Relaxed structures from a DFT study of the etch step (*O)2SiF2 + H2(g) → (*O)SiHF2 + *OH (H2 breaking the Si-O back bond; once the site has reacted with 1 HF) on amorphous SiO2 with 4.1 OH per nm²

They can include metastable forms, forms that only their symmetry keeps from distorting, and reference structures, such as a clean host or a free molecule. Many lattices were held, and may come from another functional. Learned potentials proposed many of the starting structures, and made any amorphous part.

A slab (2 F, 14 H, 59 O and 29 Si atoms), relaxed in r2SCAN+rVV10 with the first 34 atoms held:
104
Lattice="12.0481 0 0 -0.1842 12.0409 0 0 0 30" pbc="T T F"
H 6.495 8.504 6
H 1.397 2.37 6.221
H 5.891 4.253 6.189
H 11.44 11.547 6.235
O 0.269 11.591 6.618
O 0.771 2.226 6.933
O 8.161 3.645 7.092
H 10.633 4.226 7.212
Si 6.606 3.958 7.436
Si 6.571 8.685 7.449
Si 0.771 0.764 7.654
O 7.192 10.182 7.744
H 2.94 4.14 7.884
Si 9.444 3.98 8.027
O 5.941 2.668 8.148
O 7.549 7.546 8.092
O 5.076 8.57 8.086
O 2.237 0.405 8.21
O 6.488 5.182 8.481
O 9.145 0.083 8.704
O 11.695 0.874 8.784
O 9.067 5.368 8.81
O 3.884 10.753 8.875
O 9.703 2.679 8.951
Si 7.654 6.183 8.968
Si 7.948 10.878 9.001
Si 3.326 0.06 9.346
Si 10.2 1.178 9.301
Si 4.285 9.267 9.312
O 8.806 9.659 9.647
O 2.968 8.441 9.835
O 6.863 11.426 10.101
O 5.329 9.28 10.562
O 2.308 11.819 10.685
Si 2.947 4.268 9.35
O 2.965 5.866 9.496
Si 5.347 2.52 9.649
O 4.481 1.151 9.66
O 4.319 3.708 10
O 1.719 3.568 10.182
O 7.343 6.472 10.525
Si 2.868 7.022 10.592
O 6.581 2.666 10.686
O 10.269 1.045 10.906
Si 9.271 9.522 11.196
O 1.455 6.795 11.354
O 10.819 9.902 11.389
O 4.173 7.036 11.57
Si 1.285 3.244 11.725
O 9.019 8.036 11.75
Si 7.15 11.528 11.709
O 11.722 3.067 11.794
O 9.04 3.152 11.903
Si 7.69 7.133 11.949
Si 4.991 8.411 11.92
Si 10.371 2.204 12.04
Si 7.525 2.536 11.998
O 7.786 0.956 12.145
O 8.373 10.542 12.068
Si 2.058 0.268 12.155
O 2.036 1.895 12.256
O 0.365 11.779 12.32
O 6.442 8.022 12.504
O 1.698 4.522 12.663
Si 11.639 10.414 12.677
O 5.952 11.182 12.746
Si 1.218 6.074 12.79
O 4.01 9.237 12.895
O 8.012 6.039 13.076
O 0.589 9.212 13.079
O 6.748 3.056 13.316
O 11.735 6.124 13.344
O 2.801 11.602 13.279
O 10.408 1.503 13.494
O 2.033 7.042 13.833
H 7.211 3.652 13.944
O 10.657 10.869 13.896
Si 3.441 10.285 13.991
Si 1.287 8.422 14.321
H 6.565 1.468 14.391
Si 6.094 11.241 14.393
Si 10.749 0.32 14.542
Si 8.245 6.195 14.678
O 6.679 0.666 14.934
Si 11.323 6.529 14.884
O 2.365 9.47 14.914
H 8.099 10.452 14.938
O 4.649 10.763 14.943
O 9.74 6.762 14.953
O 7.179 10.157 14.954
O 8.043 4.648 15.14
O 0.113 0.61 15.283
O 0.09 7.899 15.297
H 7.163 8.103 15.259
O 7.176 7.146 15.412
O 9.514 0.217 15.595
H 0.312 1.504 15.57
O 11.733 5.324 15.896
H 8.214 4.306 16.021
F 8.359 2.346 16.63
H 0.338 5.52 16.571
Si 8.832 0.854 16.904
H 7.75 0.038 17.431
F 9.953 1.012 18.012

A slab (2 F, 14 H, 59 O and 29 Si atoms), relaxed in r2SCAN+rVV10 with the first 34 atoms held:
104
Lattice="12.0481 0 0 -0.1842 12.0409 0 0 0 30" pbc="T T F"
H 6.495 8.504 6
H 1.397 2.37 6.221
H 5.891 4.253 6.189
H 11.44 11.547 6.236
O 0.269 11.59 6.618
O 0.771 2.226 6.933
O 8.161 3.645 7.092
H 10.634 4.226 7.212
Si 6.606 3.958 7.436
Si 6.571 8.685 7.449
Si 0.771 0.764 7.654
O 7.192 10.182 7.744
H 2.94 4.14 7.884
Si 9.444 3.98 8.027
O 5.941 2.668 8.148
O 7.549 7.546 8.092
O 5.076 8.57 8.086
O 2.237 0.405 8.21
O 6.488 5.182 8.481
O 9.145 0.083 8.704
O 11.695 0.874 8.784
O 9.067 5.368 8.81
O 3.884 10.753 8.875
O 9.703 2.679 8.951
Si 7.654 6.183 8.968
Si 7.948 10.878 9
Si 3.326 0.06 9.346
Si 10.2 1.178 9.301
Si 4.285 9.267 9.312
O 8.806 9.659 9.647
O 2.968 8.441 9.835
O 6.863 11.426 10.101
O 5.329 9.28 10.562
O 2.308 11.819 10.685
Si 2.947 4.268 9.351
O 2.969 5.867 9.495
O 4.483 1.149 9.661
Si 5.348 2.52 9.651
O 4.316 3.705 10.002
O 1.716 3.577 10.186
O 7.343 6.473 10.524
Si 2.87 7.022 10.591
O 6.581 2.669 10.69
O 10.269 1.041 10.905
Si 9.272 9.521 11.195
O 1.456 6.796 11.351
O 10.821 9.9 11.38
O 4.174 7.036 11.571
Si 1.285 3.246 11.728
Si 7.15 11.526 11.709
O 11.723 3.06 11.8
O 9.019 8.036 11.751
O 9.046 3.143 11.914
Si 7.69 7.133 11.949
Si 4.992 8.411 11.92
Si 10.376 2.193 12.046
Si 7.528 2.536 12.001
O 7.782 0.954 12.148
O 8.376 10.543 12.068
Si 2.059 0.273 12.153
O 2.045 1.898 12.248
O 0.366 11.781 12.324
O 6.442 8.025 12.504
O 1.695 4.524 12.668
Si 11.646 10.408 12.667
O 5.953 11.179 12.748
Si 1.219 6.077 12.787
O 4.01 9.236 12.896
O 8.004 6.038 13.077
O 0.607 9.211 13.059
O 6.757 3.059 13.322
O 11.741 6.135 13.349
O 2.8 11.605 13.279
O 10.42 1.473 13.49
O 2.041 7.039 13.832
H 7.23 3.649 13.948
O 10.667 10.845 13.894
Si 3.441 10.288 13.986
Si 1.29 8.42 14.309
H 6.564 1.471 14.391
Si 6.09 11.243 14.395
Si 10.74 0.299 14.545
Si 8.243 6.206 14.678
O 6.674 0.669 14.935
Si 11.3 6.547 14.882
O 9.724 6.821 14.936
O 2.357 9.479 14.91
O 4.642 10.768 14.945
O 7.169 10.157 14.962
H 8.089 10.452 14.951
O 8.078 4.659 15.151
O 0.056 0.745 15.299
O 0.092 7.909 15.283
H 7.142 8.098 15.257
O 7.155 7.14 15.408
O 9.494 0.149 15.583
O 11.586 5.35 15.936
H 8.339 4.317 16.01
H 0.339 0.253 16.074
H 0.44 5.103 16.145
F 8.444 2.324 16.638
Si 8.839 0.809 16.898
H 7.72 0.042 17.42
F 9.975 0.878 18.003
